Relaxed structures: Fm-3m YSe(100) on Fm-3m HfN(100)

5 cells of YSe(100) on 8 of HfN(100), with [031] along [001]; the film is strained by −0.5% and −0.5% in the plane and +0.4% along its normal. The learned potential PET-MAD placed the film on the substrate, for up to three pairs of terminations. DFT then relaxed up to 6 Å on each side of the interface, with the rest of the substrate held and the rest of the film rigid, and the same atoms of each slab alone.

The interface (48 Hf, 48 N, 25 Se and 25 Y atoms), relaxed in r2SCAN+rVV10:
146
Lattice="6.3839 6.3839 0 -6.3839 6.3839 0 0 0 40.32" pbc="T T F"
N -3.185 3.192 7.239
N 0.007 3.192 7.239
N -6.377 6.384 7.239
N -3.185 6.384 7.239
N 0.007 6.384 7.239
N 3.198 6.384 7.239
N -3.185 9.576 7.239
N 0.007 9.576 7.239
Hf -1.591 1.596 7.44
Hf -4.783 4.788 7.44
Hf -1.591 4.788 7.44
Hf 1.601 4.788 7.44
Hf -4.783 7.98 7.44
Hf -1.591 7.98 7.44
Hf 1.601 7.98 7.44
Hf -1.591 11.172 7.44
N -1.592 1.595 9.578
Hf -3.19 3.191 9.599
Hf 0.002 3.191 9.599
N -4.784 4.787 9.578
N -1.592 4.787 9.578
N 1.6 4.787 9.578
Hf -6.382 6.383 9.599
Hf -3.19 6.383 9.599
Hf 0.002 6.383 9.599
Hf 3.194 6.383 9.599
N -4.784 7.979 9.578
N -1.592 7.979 9.578
N 1.6 7.979 9.578
Hf -3.19 9.575 9.599
Hf 0.002 9.575 9.599
N -1.592 11.171 9.578
N 0 0 11.851
Hf -1.596 1.596 11.851
Hf 1.596 1.596 11.851
N -3.192 3.192 11.851
N 0 3.192 11.851
N 3.192 3.192 11.851
Hf -4.788 4.788 11.851
Hf -1.596 4.788 11.851
Hf 1.596 4.788 11.851
Hf 4.788 4.788 11.851
N -3.192 6.384 11.851
N 0 6.384 11.851
N 3.192 6.384 11.851
Hf -1.596 7.98 11.851
Hf 1.596 7.98 11.851
N 0 9.576 11.851
N 1.595 1.596 14.007
N -1.596 4.788 14.033
N 1.6 4.802 14.036
N 4.787 4.788 14.033
N -1.583 7.975 14.035
N 4.773 7.984 14.036
N 1.591 11.158 14.035
Hf -0.003 3.192 14.117
Hf 3.192 3.194 14.117
Hf -3.191 6.383 14.116
Hf 0.005 6.386 14.142
Hf 3.189 6.389 14.143
Hf 6.383 6.382 14.117
N 1.595 7.98 14.082
Hf 0.002 9.571 14.142
Hf 3.187 9.573 14.142
Hf -1.584 1.584 16.3
Hf 1.595 1.596 16.266
Hf -4.777 4.801 16.299
Hf -1.597 4.788 16.31
Hf 1.582 4.775 16.301
Hf 4.786 4.788 16.31
Hf -1.61 7.992 16.3
N -0.001 0 16.445
N -0.001 3.192 16.445
N 3.191 3.192 16.446
N -3.194 6.383 16.445
Hf 1.595 7.98 16.387
N -3.192 3.194 16.466
N -0.002 6.382 16.466
N 3.192 6.383 16.467
N -0.003 9.576 16.466
N -1.592 1.603 18.54
N 1.595 1.596 18.494
N -1.597 4.788 18.536
N 1.602 4.782 18.541
N 4.787 4.788 18.536
N -1.603 7.971 18.537
N 1.587 11.176 18.536
Hf -0.014 3.16 18.585
Hf 3.16 3.203 18.585
Hf -6.354 6.37 18.584
Hf -3.182 6.414 18.584
Hf -3.173 3.219 18.654
Hf -0.023 6.359 18.653
Hf 3.217 6.363 18.654
Hf -0.027 9.597 18.652
N 1.594 7.98 18.803
Y 1.597 7.989 21.433
Se -2.243 2.99 21.484
Se 2.987 5.451 21.485
Se -0.942 6.607 21.485
Se 0.22 10.534 21.484
Se 1.604 1.608 21.64
Y 0.457 4.16 21.801
Y -3.633 5.44 21.808
Y 5.435 6.846 21.803
Y -2.228 9.139 21.806
Y -2.237 2.891 24.416
Y 2.886 5.445 24.416
Y -0.945 6.707 24.417
Y 0.318 10.537 24.416
Y 1.602 1.607 24.478
Se 1.602 7.991 24.458
Se 0.317 4.159 24.579
Se -3.498 5.438 24.582
Se 5.433 6.707 24.579
Se -2.23 9.275 24.581
Se 1.602 1.607 27.404
Se -2.228 2.884 27.404
Y 0.325 4.161 27.404
Y -3.505 5.437 27.404
Se 2.879 5.437 27.404
Se -0.952 6.714 27.404
Y 5.432 6.714 27.404
Y 1.602 7.991 27.404
Y -2.229 9.268 27.404
Se 0.325 10.545 27.404
Se 0.323 4.158 30.195
Se -3.507 5.435 30.195
Se 5.431 6.712 30.195
Se 1.6 7.989 30.195
Se -2.23 9.266 30.195
Y 1.6 1.604 30.347
Y -2.23 2.881 30.347
Y 2.877 5.434 30.347
Y -0.953 6.711 30.347
Y 0.324 10.541 30.347
Y 0.324 4.16 32.922
Y -3.507 5.437 32.922
Y 5.431 6.714 32.922
Y 1.601 7.99 32.922
Y -2.23 9.267 32.922
Se 1.601 1.606 33.329
Se -2.229 2.883 33.329
Se 2.878 5.436 33.329
Se -0.952 6.713 33.329
Se 0.324 10.544 33.329

The strained slab of Fm-3m YSe(100) alone (25 Se and 25 Y atoms), relaxed in r2SCAN+rVV10:
50
Lattice="6.3839 6.3839 0 -6.3839 6.3839 0 0 0 25.6" pbc="T T F"
Se -2.22 2.885 6.774
Se 2.887 5.438 6.774
Se -0.944 6.715 6.775
Se -4.774 7.992 6.775
Se 0.333 10.545 6.775
Y 0.333 4.162 7.269
Y -3.497 5.438 7.269
Y 5.44 6.715 7.269
Y 1.61 7.992 7.269
Y -2.22 9.269 7.269
Y -2.22 2.884 9.758
Y 2.887 5.438 9.758
Y -0.943 6.715 9.758
Y -4.774 7.991 9.759
Y 0.334 10.545 9.758
Se 0.333 4.161 10.01
Se -3.497 5.438 10.01
Se 5.441 6.715 10.01
Se 1.61 7.992 10.01
Se -2.22 9.268 10.01
Se -2.219 2.885 12.807
Y 0.335 4.162 12.807
Y -3.496 5.439 12.807
Se 2.888 5.439 12.807
Se -0.942 6.716 12.807
Y 5.442 6.716 12.807
Se -4.772 7.992 12.807
Y 1.611 7.992 12.807
Y -2.219 9.269 12.807
Se 0.335 10.546 12.807
Se 0.333 4.16 15.598
Se -3.497 5.437 15.598
Se 5.44 6.713 15.598
Se 1.61 7.99 15.598
Se -2.221 9.267 15.598
Y -2.22 2.882 15.751
Y 2.887 5.436 15.751
Y -0.944 6.713 15.751
Y -4.774 7.989 15.751
Y 0.333 10.543 15.751
Y 0.333 4.162 18.325
Y -3.497 5.438 18.325
Y 5.441 6.715 18.325
Y 1.61 7.992 18.325
Y -2.22 9.269 18.325
Se -2.22 2.885 18.733
Se 2.887 5.438 18.733
Se -0.943 6.715 18.733
Se -4.773 7.992 18.733
Se 0.334 10.545 18.733
